Tetragonal HfZr4MoSi4 from first principles

HfZr4MoSi4 was modelled from Hf5MoSi4 (P4/m; itself a constructed crystal) by replacing 80% of the Hf by Ti in an ordered pattern, then replacing Ti by Zr.

The geometry is from r2SCAN (VASP, 450 eV cutoff) under symmetry constraints. Values from PBEsol (VASP) and the machine-learned potential MACE-MPA-0 follow a separate relaxation.

Computing times, on virtual CPUs of a shared Intel Xeon server
Method | k-points | One run
r2SCAN (VASP) | 5×5×10 | not given
r2SCAN (GPAW) | 5×5×10 | 3.4 min on 8 CPUs
PBEsol (VASP) | 5×5×10 | not given
TPSS (VASP) | 5×5×10 | not given
MACE-MPA-0 | n/a | under 1 s on 1 CPU
One run is the wall time to compute the 10-atom cell from scratch, at fixed geometry with those k-points, plus any analysis of its bands, orbitals and charges, which differs between methods.

The density of states is a broadened average over interpolated bands, and can be 20% or more from the value at the Fermi level itself.

Property | r2SCAN | PBEsol | MACE-MPA-0
Formation energy (eV/atom) | −0.877 | −0.899 | −0.828
Volume per atom (Å³) | 17.77 | 17.37 | 17.73
Bulk modulus (GPa) | n/a | n/a | 145
Density of states at E_F (states/eV per atom) | 0.46 | 0.48 | n/a

It has no band gap in r2SCAN.

At 0 K, MACE-MPA-0 finds no imaginary vibration in a supercell of 80 atoms.

The crystal is tetragonal (P4/m). Its primitive cell in extended XYZ format, in Å:
10
Lattice="4.8692 0 4.8692 4.8692 0 -4.8692 0 3.747 0" pbc="T T T"
Si 3.649 0 -2.422
Si 6.09 0 2.422
Si 2.447 0 1.22
Si 7.291 0 -1.22
Mo 4.869 0 0
Hf 0 0 0
Zr 2.497 1.873 -0.73
Zr 7.241 1.873 0.73
Zr 4.139 1.873 2.372
Zr 5.6 1.873 -2.372